Relaxed surfaces of Li6AuIn (R-3m)

Miller indices refer to the conventional cell with roughly a = 4.6 Å, c = 22.3 Å. A slab's termination, or an adsorbate's site, needn't be the most stable one. Unless it was free, the lattice is the bulk crystal's, which may come from another functional.

A (01-12) slab (3 Au, 3 In and 18 Li atoms), relaxed in r2SCAN+rVV10:
24
Lattice="4.5601 0 0 0 7.8507 0 0 0 25.4311" pbc="T T F"
Li 0 0.227 7.195
Li 0 3.217 7.867
Li 2.28 6.207 8.176
In 2.28 1.311 8.72
Au 0 5.344 9.374
Li 0 0.008 9.883
Li 2.28 3.956 9.932
Li 0 2.616 10.622
Li 2.28 6.543 11.006
Li 2.28 1.389 11.665
Li 0 5.092 11.959
Au 2.28 3.878 12.716
In 0 7.803 12.716
Li 0 2.663 13.472
Li 2.28 6.367 13.766
Li 2.28 1.212 14.425
Li 0 5.139 14.809
Li 2.28 3.799 15.5
Li 0 7.747 15.548
Au 0 2.411 16.057
In 2.28 6.444 16.711
Li 2.28 1.549 17.255
Li 0 4.539 17.564
Li 0 7.529 18.236

A (10-17) slab (10 Au, 10 In and 60 Li atoms), relaxed in r2SCAN+rVV10:
80
Lattice="4.5601 0 0 0 23.6316 0 0 0 26.6999" pbc="T T F"
Li 2.28 2.935 7.11
In 0 4.846 7.245
Li 2.28 11.985 7.323
Li 0 14.732 7.335
Li 0 0.308 7.413
Li 0 9.371 7.58
Li 2.28 21.472 7.797
Li 2.28 6.698 8.35
Li 0 18.995 8.467
Au 0 2.563 8.749
Au 2.28 14.172 8.782
Li 0 12.309 9.071
Li 2.28 0.656 9.203
In 2.28 9.786 9.279
Li 2.28 16.805 9.298
In 0 21.79 9.423
Li 2.28 3.407 9.925
Li 0 5.091 9.977
Li 0 15.062 9.966
Li 0 7.819 10.068
Li 2.28 19.657 10.196
Li 0 0.707 10.634
Li 2.28 12.35 10.616
Au 0 17.7 10.733
Au 2.28 5.946 10.965
Li 0 10.342 11.147
Li 2.28 22.236 11.211
Li 2.28 14.943 11.591
Li 0 3.088 11.741
Li 2.28 8.381 11.785
Li 0 20.126 11.804
In 0 13.09 12.131
In 2.28 1.316 12.221
Li 2.28 17.937 12.242
Li 0 6.246 12.441
Li 2.28 10.822 12.825
Li 0 15.948 12.755
Li 0 22.712 12.79
Li 2.28 4.138 12.872
Au 0 8.736 13.35
Au 2.28 20.552 13.35
Li 2.28 13.334 13.828
Li 0 1.524 13.945
Li 2.28 6.651 13.874
Li 0 18.392 13.91
Li 0 11.226 14.259
In 2.28 16.156 14.479
Li 2.28 23.167 14.457
In 0 4.382 14.569
Li 2.28 9.091 14.915
Li 0 20.978 14.895
Li 0 14.384 14.959
Li 2.28 2.529 15.109
Li 2.28 18.867 15.489
Li 0 7.13 15.553
Au 2.28 11.527 15.735
Au 0 23.404 15.967
Li 2.28 5.122 16.084
Li 0 16.765 16.065
Li 2.28 21.447 16.504
Li 0 9.653 16.632
Li 0 2.41 16.734
Li 0 12.381 16.723
Li 2.28 14.065 16.775
In 0 19.314 17.277
Li 2.28 0.667 17.402
In 2.28 7.686 17.421
Li 2.28 16.816 17.497
Li 0 5.163 17.628
Au 2.28 3.3 17.918
Au 0 14.909 17.951
Li 0 22.108 18.233
Li 2.28 10.774 18.35
Li 2.28 19.631 18.902
Li 0 8.101 19.12
Li 0 17.164 19.287
Li 0 2.74 19.365
Li 2.28 5.487 19.377
In 0 12.626 19.455
Li 2.28 14.537 19.59

A (01-18) slab (5 Au, 5 In and 30 Li atoms), relaxed in r2SCAN+rVV10:
40
Lattice="4.5601 0 0 0 12.8688 0 0 0 23.6388" pbc="T T F"
Li 0 1.812 6.919
Li 0 4.869 7.046
Li 0 10.944 7.175
Li 0 8.092 7.322
In 2.28 3.335 7.383
Li 2.28 0.163 7.453
Li 2.28 6.394 7.592
Au 2.28 9.419 7.679
In 0 0.067 9.305
Li 0 3.298 9.448
Au 0 6.304 9.409
Li 2.28 11.196 9.474
Li 2.28 1.722 9.657
Li 2.28 7.832 9.697
Li 0 9.565 9.683
Li 2.28 4.868 9.808
Li 2.28 12.816 11.561
Li 0 1.61 11.819
Au 2.28 3.174 11.819
Li 0 4.737 11.82
Li 0 7.797 11.773
In 2.28 9.608 11.819
Li 0 11.419 11.866
Li 2.28 6.399 12.077
Li 2.28 1.479 13.831
Li 2.28 11.384 13.942
Li 2.28 4.625 13.982
Li 0 9.651 13.956
Au 0 0.043 14.23
Li 0 3.049 14.19
Li 2.28 8.02 14.165
In 0 6.28 14.334
Au 2.28 9.796 15.96
Li 2.28 12.822 16.047
Li 2.28 6.184 16.186
In 2.28 3.013 16.256
Li 0 11.124 16.317
Li 0 8.272 16.464
Li 0 1.478 16.593
Li 0 4.536 16.72

A (11-20) slab (5 Au, 5 In and 30 Li atoms), relaxed in r2SCAN+rVV10:
40
Lattice="7.8507 0 0 -2.6487 7.4409 0 0 0 23.4602" pbc="T T F"
Li 2.35 0.908 6.916
Li 2.852 6.533 6.916
Li -0.012 2.632 7.185
Li 5.214 4.809 7.185
Li 5.108 1.944 7.368
In 2.601 3.72 7.357
Li 0.094 5.497 7.368
Au 0 0 7.598
In 3.925 0 9.243
Au -1.324 3.72 9.304
Li 1.4 1.819 9.488
Li 3.802 5.622 9.488
Li 6.591 1.028 9.574
Li 4.072 2.864 9.574
Li 1.13 4.577 9.574
Li -1.389 6.413 9.574
Au 0 0 11.73
Li 2.566 0.847 11.73
Li 5.13 1.82 11.73
Li -0.142 2.791 11.73
In 2.601 3.72 11.73
Li 5.344 4.65 11.73
Li 0.072 5.621 11.73
Li 2.636 6.594 11.73
Li 6.591 1.028 13.886
Li 4.072 2.864 13.886
Li 1.13 4.577 13.886
Li -1.389 6.413 13.886
Li 1.4 1.819 13.973
Li 3.802 5.622 13.973
In 3.925 0 14.218
Au -1.324 3.72 14.156
Au 0 0 15.862
Li 5.108 1.944 16.092
In 2.601 3.72 16.103
Li 0.094 5.497 16.092
Li -0.012 2.632 16.275
Li 5.214 4.809 16.275
Li 2.35 0.908 16.544
Li 2.852 6.533 16.544

A (11-29) slab (14 Au, 14 In and 84 Li atoms), relaxed in r2SCAN+rVV10:
112
Lattice="10.1599 0 0 2.0467 15.6635 0 0 0 26.0575" pbc="T T F"
Li 4.338 3.15 6.867
Li 5.243 11.065 6.922
Li 7.682 4.845 7.329
Li 8.833 12.759 7.342
Li 2.575 0.132 7.555
Li 0.741 2.555 7.598
Au 12.199 15.638 7.602
Li 1.883 10.89 7.817
In 4.956 5.54 8.096
In 6.132 13.409 8.085
Li 6.279 8.136 8.336
Li 9.165 9.453 8.31
Li 5.43 0.317 8.363
Li 8.252 1.589 8.407
Li 2.046 5.01 8.511
Li 3.114 7.759 8.533
Li 3.308 13.455 8.647
Au 9.292 4.033 9.167
In 3.211 2.355 9.285
Au 10.126 11.767 9.324
Li 6.076 3.114 9.389
Li 9.805 6.663 9.423
In 4.227 10.209 9.388
Li 7.107 10.964 9.356
Li 10.796 14.404 9.412
Li 0.503 1.037 9.89
Li 7.198 5.66 10.011
Li 8.152 13.546 10.095
Li 11.3 9.255 10.196
Li 5.709 15.267 10.409
Au 6.909 0.478 10.532
Au 7.906 8.259 10.506
Li 4.077 4.772 10.562
Li 5.176 12.584 10.615
Li 5.027 7.359 10.672
Li 2.195 11.756 10.702
Li 1.137 3.775 10.771
Li 8.131 2.813 11.108
In 1.996 6.55 11.198
Li 8.984 10.598 11.227
In 3.062 14.29 11.526
Li 4.972 1.933 11.56
Li 6.01 9.783 11.617
Li 3.233 9.039 11.94
Li 10.251 13.128 11.909
Li 2.169 1.245 11.992
Li 9.2 5.296 11.952
Li 8.97 0.202 12.124
Au 6.099 4.398 12.161
Au 7.127 12.186 12.233
Li 9.9 7.938 12.305
Li 3.144 3.703 12.715
Li 7.87 14.802 12.697
Li 6.943 6.94 12.784
Li 4.092 11.488 12.767
In 11.151 10.483 12.969
In 10.118 2.668 13.089
Li 7.018 1.664 13.291
Li 4.166 6.212 13.273
Li 7.966 9.449 13.343
Li 5.286 14.013 13.36
Au 3.982 0.966 13.824
Li 1.21 5.214 13.753
Au 5.01 8.753 13.896
Li 2.14 12.949 13.934
Li 0.859 0.024 14.149
Li 7.877 4.112 14.118
Li 1.909 7.856 14.105
Li 8.941 11.906 14.065
Li 5.1 3.369 14.44
Li 6.137 11.219 14.497
In 10.094 14.525 14.531
Li 2.126 2.554 14.83
In 9.113 6.602 14.859
Li 2.978 10.339 14.949
Li 9.973 9.376 15.286
Li 5.934 0.568 15.442
Li 8.915 1.396 15.355
Li 6.082 5.793 15.385
Li 7.033 8.38 15.496
Au 4.2 12.674 15.525
Au 3.204 4.893 15.551
Li 7.447 13.548 15.649
Li 9.969 3.897 15.862
Li 3.912 7.492 16.047
Li 5.004 15.27 15.962
Li 10.606 12.115 16.168
Li 1.305 6.489 16.634
Li 2.36 14.411 16.646
Au 0.984 1.384 16.734
Li 4.002 2.188 16.701
In 6.883 2.943 16.669
Li 5.033 10.038 16.669
In 7.899 10.797 16.773
Au 1.817 9.119 16.891
Li 9.849 15.36 17.41
Li 7.996 5.392 17.525
Li 9.063 8.141 17.547
Li 1.944 3.698 17.747
Li 4.83 5.016 17.722
Li 2.858 11.563 17.651
Li 5.679 12.835 17.694
In 6.154 7.611 17.961
In 7.024 15.406 17.973
Li 9.226 2.261 18.24
Li 10.368 10.597 18.46
Li 8.534 13.02 18.503
Au 11.117 13.177 18.456
Li 2.276 0.393 18.716
Li 3.428 8.307 18.728
Li 5.866 2.086 19.135
Li 6.771 10.002 19.19

A (10-14) slab (4 Au, 4 In and 24 Li atoms), relaxed in r2SCAN+rVV10 with the first 16 atoms held:
32
Lattice="4.5601 0 0 0 9.079 0 0 0 25.7387" pbc="T T F"
Li 2.28 0.058 10.387
Li 0 2.304 10.404
Li 2.28 4.402 10.526
Li 0 6.648 10.543
Li 2.28 6.853 12.013
Li 2.28 2.143 12.134
Au 0 4.498 12.074
In 0 9.038 12.074
Li 0 2.348 13.604
Li 2.28 4.594 13.621
Li 0 6.693 13.743
Li 2.28 8.939 13.76
Li 0 0.065 15.23
In 2.28 2.249 15.291
Au 2.28 6.789 15.291
Li 0 4.433 15.352
Li 0 6.73 6.957
Li 2.28 0.164 7.219
Li 2.28 4.235 7.156
Li 0 2.184 7.436
In 2.28 6.719 8.712
Au 2.28 2.269 8.878
Li 0 4.583 8.961
Li 0 8.842 9.012
Li 0 6.843 16.84
Li 2.28 4.684 16.931
Li 2.28 8.949 16.923
Li 0 2.156 17.044
Au 0 8.98 18.224
In 0 4.549 18.587
Li 2.28 2.317 18.868
Li 2.28 6.853 18.916

A (21-34) slab (8 Au, 8 In and 48 Li atoms), relaxed in r2SCAN+rVV10 with the first 22 atoms held:
64
Lattice="7.8507 0 0 2.6487 11.7705 0 0 0 25.9408" pbc="T T F"
Li 7.776 10.617 10.836
Li 7.962 5.275 11.502
Li 6.689 8.211 11.494
Li 1.213 2.377 11.556
Li 5.135 11.211 11.564
Au 0 0 12.25
In 5.25 5.885 12.25
Li 4.048 8.806 12.222
Li 6.451 2.965 12.277
Li 5.364 0.559 12.935
Li 9.286 9.394 12.943
Li 3.811 3.559 13.005
Li 2.538 6.496 12.998
Li 2.724 1.154 13.664
Au 1.324 4.119 13.691
Li 7.776 7.083 13.718
In 6.574 10.004 13.691
Li 7.962 1.742 14.384
Li 6.689 4.678 14.377
Li 5.135 7.678 14.447
Li 3.862 10.614 14.439
Li 4.048 5.272 15.105
Li 5.791 7.87 7.075
Li 7.025 4.791 7.304
Li 2.993 8.982 7.721
In 4.243 5.604 7.912
Li 6.023 2.117 7.999
Li 6.745 11.593 8.318
Li 2.568 3.189 8.368
Au 9.314 11.188 8.411
Li 1.483 6.023 8.713
Li 8.082 8.857 8.785
Li 1.25 0.524 9.135
Au 7.97 3.566 9.445
In 5.302 9.461 9.368
Li 6.557 6.507 9.535
Li 5.397 4.019 9.972
Li 3.746 7.241 10.101
Li 6.69 1.184 10.291
Li 2.596 9.961 10.323
In 3.868 1.705 10.586
Li 2.754 4.664 10.77
Au 9.144 7.636 10.907
Au 2.68 8.253 15.034
Li 9.069 11.225 15.171
In 5.307 2.414 15.355
Li 2.485 2.934 15.65
Li 1.377 5.928 15.618
Li 8.077 8.649 15.84
Li 3.778 0.1 15.969
Li 5.267 9.382 16.406
Au 1.205 0.553 16.495
In 6.522 6.428 16.573
Li 7.925 3.595 16.806
Li 3.742 7.032 17.156
Li 2.49 9.866 17.228
Au 2.509 4.701 17.53
Li 6.607 0.929 17.573
Li 5.079 4.296 17.623
Li 3.152 2.001 17.942
In 7.58 10.285 18.028
Li 8.831 6.907 18.219
Li 4.799 11.099 18.637
Li 6.033 8.02 18.866

A (2 1 -3 10) slab (9 Au, 9 In and 54 Li atoms), relaxed in r2SCAN+rVV10 with the first 27 atoms held:
72
Lattice="9.079 0 0 -2.2904 11.8455 0 0 0 25.2518" pbc="T T F"
Li 4.44 6.125 10.651
Au 2.29 1.321 10.885
In 6.83 1.321 10.885
Li 6.929 8.362 11.12
Li 2.195 8.324 11.254
Li 4.646 3.531 11.446
Li -0.065 3.498 11.563
Li 0.096 10.551 11.756
Li 4.44 10.514 11.889
Au 2.29 5.709 12.124
In 6.83 5.709 12.124
Li 0.14 0.905 12.359
Li 4.485 0.867 12.492
Li 4.646 7.92 12.685
Li -0.065 7.887 12.802
Li 2.386 3.095 12.994
Li 6.731 3.057 13.128
Au 2.29 10.098 13.362
In 6.83 10.098 13.362
Li 0.14 5.294 13.597
Li 4.485 5.256 13.731
Li 6.936 0.463 13.923
Li 2.226 0.43 14.04
Li 2.386 7.483 14.233
Li 6.731 7.446 14.366
In 0.041 2.641 14.601
Au 4.581 2.641 14.601
Li 0.37 2.314 6.647
Li 2.243 4.593 7.124
Li 4.428 7.127 7.227
Li -0.028 6.799 7.54
Au 8.84 0.075 7.74
In 6.896 2.434 7.863
Li 1.96 9.177 8.042
Li 6.995 9.339 7.999
In 4.76 4.5 8.33
Li 4.177 11.389 8.348
Au 0.006 4.346 8.518
Li -0.155 11.403 8.756
Li 4.292 1.791 9.146
Li 2.305 6.528 9.145
Li 6.725 6.57 9.146
Li 0.26 1.866 9.398
In 4.472 8.788 9.529
Au 0.004 8.674 9.625
Li 2.228 3.844 9.915
Li 6.907 4.022 10.047
Li 6.552 10.997 10.241
Li 2.301 10.947 10.396
Li 0.087 6.143 10.549
Li 0.13 9.611 14.741
Li 4.489 9.485 14.826
Li 6.984 4.845 15.067
Li 2.232 4.87 15.136
Li 4.625 0.074 15.427
Li 0.068 0.115 15.633
Au 4.492 6.973 15.857
In 0.06 7.01 15.999
Li 6.707 2.012 16.277
Li 2.511 2.09 16.335
Li 6.962 9.321 16.348
Li 2.255 9.237 16.384
Li 4.613 4.368 16.653
Au 4.61 11.191 16.693
Li 0.046 4.297 16.995
In 0.106 11.136 17.057
Li 6.612 6.575 17.385
Li 2.534 6.508 17.5
Li 4.589 8.838 17.896
Li 2.62 11.694 18.274
Li 0.077 8.659 18.354
Li 6.625 11.606 18.352

A (1 1 -2 12) slab (8 Au, 8 In and 48 Li atoms), relaxed in r2SCAN+rVV10 with the first 24 atoms held:
64
Lattice="7.8983 0 0 2.6328 11.7423 0 0 0 25.2969" pbc="T T F"
Li 3.949 1.657 10.783
Au 2.633 4.659 10.865
Li 9.215 7.66 10.946
In 7.898 10.53 10.865
Li 7.898 5.175 11.501
Li 6.582 8.092 11.478
Li 1.316 2.372 11.664
Li 5.266 11.197 11.687
Li 2.633 11.628 12.219
Au 6.582 2.888 12.301
In 3.949 8.759 12.301
Li 5.266 5.889 12.382
Li 3.949 3.404 12.937
Li 2.633 6.321 12.915
Li 5.266 0.601 13.101
Li 9.215 9.426 13.123
Au 2.633 1.117 13.737
In 7.898 6.988 13.737
Li 6.582 9.857 13.656
Li 1.316 4.118 13.818
Li 7.898 1.633 14.374
Li 6.582 4.55 14.351
Li 3.949 10.572 14.537
Li 5.266 7.655 14.56
Li 8.174 1.929 7.057
Li 6.949 4.933 7.219
Li 3.799 10.334 7.271
Li 5.438 7.703 7.42
In 5.518 2.528 7.986
Li 4.166 5.309 8.1
Li 9.171 11.46 8.23
Au 2.939 8.077 8.321
Li 3.812 0.175 8.367
Li 8.086 8.56 8.571
Li 2.724 2.985 8.731
Li 1.371 5.925 8.786
In 1.244 0.595 9.364
Au 6.627 6.348 9.39
Li 7.912 3.479 9.527
Li 5.279 9.453 9.601
Li 2.618 9.919 10.09
Li 4.05 6.89 10.222
Li 5.263 4.152 10.323
Li 6.565 1.251 10.356
Li 2.532 8.09 15.188
Li 5.342 2.275 15.253
In 4.066 5.186 15.34
Au 9.214 11.21 15.268
Li 2.582 2.832 15.664
Li 1.365 5.652 15.826
Li 6.492 11.625 15.835
Li 7.756 9.013 16.103
Au 5.036 9.397 16.45
Li 6.777 6.271 16.629
Li 1.065 0.468 16.675
In 7.849 3.234 16.706
Li 2.432 9.772 17.395
Li 3.952 7.187 17.461
Li 6.076 0.865 17.565
Au 9.231 7.371 17.567
Li 5.201 3.864 17.693
In 3.225 1.782 18.052
Li 2.07 4.565 18.194
Li 6.046 10.595 18.464

A (0001) slab (2 Au, 2 In and 12 Li atoms), relaxed in r2SCAN+rVV10 with the first 6 atoms held:
16
Lattice="4.5601 0 0 -2.28 3.9492 0 0 0 27.9979" pbc="T T F"
In 0 2.633 11.688
Li 0 0 12.746
Li 2.28 1.316 13.432
Li 0 2.633 14.566
Au 0 0 15.386
Li 2.28 1.316 16.205
Li 0 0 7.138
Au 2.28 1.316 8.196
Li 0 2.633 8.715
Li 0 0 9.927
Li 2.28 1.316 10.724
Li 0 2.633 17.265
Li 0 0 18.028
In 2.28 1.316 19.129
Li 0 2.633 19.911
Li 0 0 20.744

A (0 1 -1 11) slab (6 Au, 6 In and 36 Li atoms), relaxed in r2SCAN+rVV10 with the first 19 atoms held:
48
Lattice="4.5601 0 0 2.28 16.2598 0 0 0 24.7067" pbc="T T F"
Li 4.56 15.155 10.351
Li 4.56 0.583 10.763
Li 2.28 2.067 10.774
In 4.56 3.721 11.118
Li 2.28 5.375 11.463
Li 4.56 6.859 11.474
Li 2.28 8.548 11.886
Au 4.56 10.093 12.017
Li 2.28 11.638 12.148
Li 4.56 13.326 12.559
Li 2.28 14.81 12.571
In 2.28 0.205 12.915
Li 4.56 1.859 13.259
Li 2.28 3.343 13.271
Li 4.56 5.031 13.682
Au 2.28 6.576 13.813
Li 4.56 8.121 13.944
Li 2.28 9.809 14.355
Li 4.56 11.293 14.367
Li 2.276 9.377 7.016
Li 4.557 7.706 7.282
In 4.555 10.778 7.661
Li 2.276 12.356 7.676
Li 4.556 13.839 8.166
Li 2.276 15.647 8.208
Li 4.558 2.262 8.51
Au 2.275 0.768 8.644
Li 2.279 4.104 9.045
Li 4.558 5.669 9.105
In 2.278 7.276 9.16
Li 4.558 8.858 9.718
Li 2.278 10.414 9.716
Au 2.279 13.615 10.062
Li 4.559 12.065 10.181
In 2.282 12.886 14.881
Li 4.562 14.55 14.961
Li 2.281 16.156 15.085
Li 2.282 1.641 15.476
Au 4.563 3.157 15.461
Li 2.282 4.466 15.84
Li 4.563 6.22 15.959
Li 2.282 7.798 16.251
In 4.563 9.391 16.46
Li 4.561 12.527 16.759
Li 2.282 10.831 17.082
Au 4.562 15.938 17.052
Li 2.282 14.554 17.335
Li 4.561 1.391 17.496

A (1 0 -1 10) slab (6 Au, 6 In and 36 Li atoms), relaxed in r2SCAN+rVV10:
48
Lattice="4.5601 0 0 0 15.0993 0 0 0 25.7637" pbc="T T F"
Li 0 0.449 6.475
Li 2.28 12.652 7.354
Li 0 5.747 7.479
In 2.28 0.256 8.086
Li 2.28 3.141 8.189
Au 0 8.119 8.622
Li 0 10.825 8.657
Li 0 13.685 9.025
Li 2.28 6.305 9.224
Li 2.28 9.21 9.305
Li 0 1.327 9.385
In 0 4.1 9.819
Au 2.28 11.875 9.871
Li 0 6.756 10.633
Li 2.28 14.391 10.643
Li 2.28 2.003 10.803
Li 0 9.41 11.117
Li 0 12.348 11.331
Li 2.28 4.68 11.532
Au 0 0.012 11.892
In 2.28 7.581 11.965
Li 2.28 10.449 12.14
Li 0 2.669 12.39
Li 0 5.481 12.879
Li 2.28 13.061 12.885
Li 2.28 0.774 13.373
Li 0 8.093 13.624
In 0 10.962 13.799
Au 2.28 3.431 13.871
Li 0 13.863 14.231
Li 2.28 6.194 14.433
Li 2.28 9.132 14.646
Li 0 1.44 14.96
Li 0 4.151 15.12
Li 2.28 11.786 15.131
Au 0 6.667 15.892
In 2.28 14.442 15.945
Li 2.28 2.116 16.379
Li 0 9.332 16.459
Li 0 12.237 16.54
Li 2.28 4.858 16.739
Li 2.28 7.717 17.107
Au 2.28 10.423 17.142
Li 0 0.302 17.575
In 0 3.187 17.678
Li 2.28 12.796 18.285
Li 0 5.891 18.41
Li 2.28 2.994 19.288

A (1 1 -2 15) slab (9 Au, 9 In and 54 Li atoms), relaxed in r2SCAN+rVV10 with the first 26 atoms held:
72
Lattice="7.8983 0 0 -1.3164 13.5893 0 0 0 25.3782" pbc="T T F"
Li 3.949 8.727 10.763
Li 3.949 3.376 10.893
Li 2.633 11.63 11.048
In 2.633 6.238 11.115
Li 2.633 0.846 11.182
Li 1.316 9.1 11.337
Li 1.316 3.749 11.468
Au 0 12.076 11.736
Li 0 6.814 12.003
Li 0 1.463 12.134
Li 6.582 9.717 12.289
In 6.582 4.325 12.356
Li 5.266 12.522 12.423
Li 5.266 7.187 12.578
Li 5.266 1.836 12.709
Au 3.949 10.164 12.977
Li 3.949 4.902 13.244
Li 2.633 13.14 13.375
Li 2.633 7.805 13.53
In 2.633 2.412 13.597
Li 1.316 10.61 13.664
Li 1.316 5.275 13.819
Li 0 13.513 13.95
Au 0 8.251 14.217
Li 0 2.989 14.485
Li 6.582 11.227 14.616
Li 0.726 10.273 6.752
Li 0.298 3.679 7.313
Li 6.544 6.377 7.464
Li 5.399 9.731 7.51
In 6.696 12.266 7.535
Li 6.877 1.335 7.876
Li 3.926 12.549 8.028
Au 5.617 4.045 8.261
Li 3.909 1.934 8.447
Li 3.913 7.352 8.5
Li 2.817 4.563 8.699
In 2.76 10.081 8.666
Li 1.199 7.702 8.852
Li 1.231 13.019 8.9
Au 1.305 2.246 9.319
Li 0.049 10.603 9.497
Li 0.001 5.162 9.694
In 6.506 8.169 9.738
Li 6.547 13.549 9.981
Li 6.591 2.655 10.102
Li 5.224 11.05 10.111
Li 5.256 5.688 10.243
Au 5.216 0.356 10.354
Li 6.48 5.97 14.631
Li 5.25 8.715 14.837
In 6.763 0.469 15.069
Li 5.197 3.421 15.146
Li 3.972 11.644 15.187
Li 4.066 0.933 15.452
Au 3.918 6.428 15.526
Li 2.551 9.306 15.682
Li 1.244 6.796 16.135
In 1.319 12.107 16.091
Li 2.46 4.148 16.174
Li 1.564 1.314 16.369
Au -0.316 4.651 16.444
Li -0.189 9.665 16.518
Li 6.305 7.25 16.932
Li 6.626 12.377 17.242
Li 6.662 2.294 17.313
Au 4.036 2.374 17.407
In 4.892 10.076 17.356
Li 4.994 4.798 17.481
Li 3.642 13.174 17.577
Li 3.508 7.603 17.832
Li 2.2 10.562 18.302

A (10-11) slab (6 Au, 6 In and 36 Li atoms), relaxed in r2SCAN+rVV10:
48
Lattice="7.8507 0 0 2.6487 8.7271 0 0 0 26.0042" pbc="T T F"
Li 5.679 0.657 7.336
Li 6.922 5.047 7.443
Au 2.941 8.65 7.744
Li 2.746 1.198 7.862
Li 4.248 6.245 7.855
Li 7.965 2.357 8.693
Li 9.353 6.694 8.747
In 5.185 3.189 8.869
In 6.647 7.509 9.008
Li 2.584 3.971 9.669
Li 6.465 0.423 10.015
Li 3.994 8.338 9.951
Li 7.689 4.814 10.217
Li 3.762 1.261 10.512
Li 5.047 5.588 10.484
Au 1.241 2.064 11.122
Au 2.605 6.318 11.161
Li 6.526 2.743 11.422
Li 7.985 7.149 11.505
Li 4.033 3.556 12.07
Li 5.464 7.841 12.169
Li 1.416 4.335 12.511
Li 2.752 8.71 12.53
In 5.25 0.789 13.002
In 6.574 5.153 13.002
Li 2.546 1.596 13.474
Li 3.881 5.971 13.493
Li 7.684 2.465 13.835
Li 9.115 6.75 13.934
Li 5.164 3.157 14.499
Li 6.622 7.563 14.583
Au 2.693 3.988 14.843
Au 4.057 8.242 14.882
Li 6.738 0.317 15.492
Li 8.101 4.718 15.521
Li 5.459 5.492 15.787
Li 4.034 1.156 15.989
Li 1.304 1.967 16.054
Li 2.713 6.335 16.335
In 6.501 2.797 16.996
In 7.963 7.117 17.136
Li 3.795 3.612 17.257
Li 5.184 7.949 17.311
Li 7.754 0.381 18.142
Li 8.901 4.06 18.149
Au 2.357 1.656 18.26
Li 6.226 5.259 18.561
Li 4.821 0.922 18.668

A (1 2 -3 14) slab (10 Au, 10 In and 60 Li atoms), relaxed in r2SCAN+rVV10:
80
Lattice="10.1599 0 0 0 12.0649 0 0 0 25.0623" pbc="T T F"
Li 1.109 10.354 6.772
Li 2.828 2.381 6.968
Li 8.086 8.625 7.352
Li 4.949 7.273 7.68
Li 9.858 1.545 7.839
Li 1.628 7.111 7.775
Au 9.018 11.097 7.936
In 3.227 4.862 8.233
Li 0.492 4.256 8.315
Li 5.82 10.08 8.346
Li 7.052 0.887 8.468
In 3.024 9.38 8.633
Li 3.933 0.041 8.772
Li 8.606 6.114 9.01
Au 8.11 3.352 9.208
Li 10.085 8.87 9.324
Li 1.051 11.426 9.326
Li 4.97 2.735 9.437
Li 6.006 5.221 9.515
In 2.052 1.998 9.635
Au 6.807 7.895 9.707
Li 7.858 10.461 10.005
Li 3.827 6.956 10.229
Li 9.156 0.932 10.46
In 0.953 6.203 10.562
Au 5.8 11.994 10.734
Li 10.145 3.501 10.819
Li 2.993 4.315 10.829
Li 4.888 9.412 10.771
Li 1.946 8.764 11.161
Li 3.014 11.253 11.194
Li 6.9 2.336 11.303
Li 7.983 4.925 11.546
Li 8.85 7.674 11.618
Li 4.02 1.702 11.831
In 10.021 10.477 11.853
Au 5.173 4.282 12.025
Li 5.941 6.843 12.108
Li 7.063 9.566 12.158
Li 1.175 0.909 12.268
Li 7.74 12.018 12.794
Li 1.852 3.361 12.904
Li 2.974 6.084 12.954
Au 3.742 8.645 13.037
In 9.054 2.45 13.209
Li 4.895 11.225 13.232
Li 0.065 5.252 13.444
Li 0.932 8.002 13.516
Li 2.015 10.59 13.76
Li 5.901 1.673 13.868
Li 6.969 4.163 13.901
Li 5.922 8.611 14.233
Li 8.93 9.425 14.244
Au 3.115 0.933 14.328
Li 4.028 3.514 14.292
In 7.962 6.724 14.501
Li 9.92 11.995 14.603
Li 5.088 5.97 14.833
Li 1.057 2.466 15.057
Au 2.108 5.032 15.355
In 6.864 10.928 15.428
Li 2.909 7.705 15.547
Li 3.945 10.192 15.625
Li 7.864 1.501 15.736
Li 8.991 4.057 15.739
Au 0.805 9.575 15.855
Li 0.309 6.813 16.052
Li 4.982 0.821 16.29
In 5.891 3.547 16.43
Li 1.863 12.04 16.594
Li 3.095 2.846 16.717
Li 8.423 8.67 16.748
In 5.688 8.065 16.829
Au 10.057 1.829 17.126
Li 9.217 11.382 17.223
Li 7.287 5.816 17.287
Li 3.966 5.654 17.383
Li 0.829 4.302 17.71
Li 6.088 10.545 18.094
Li 7.806 2.572 18.291
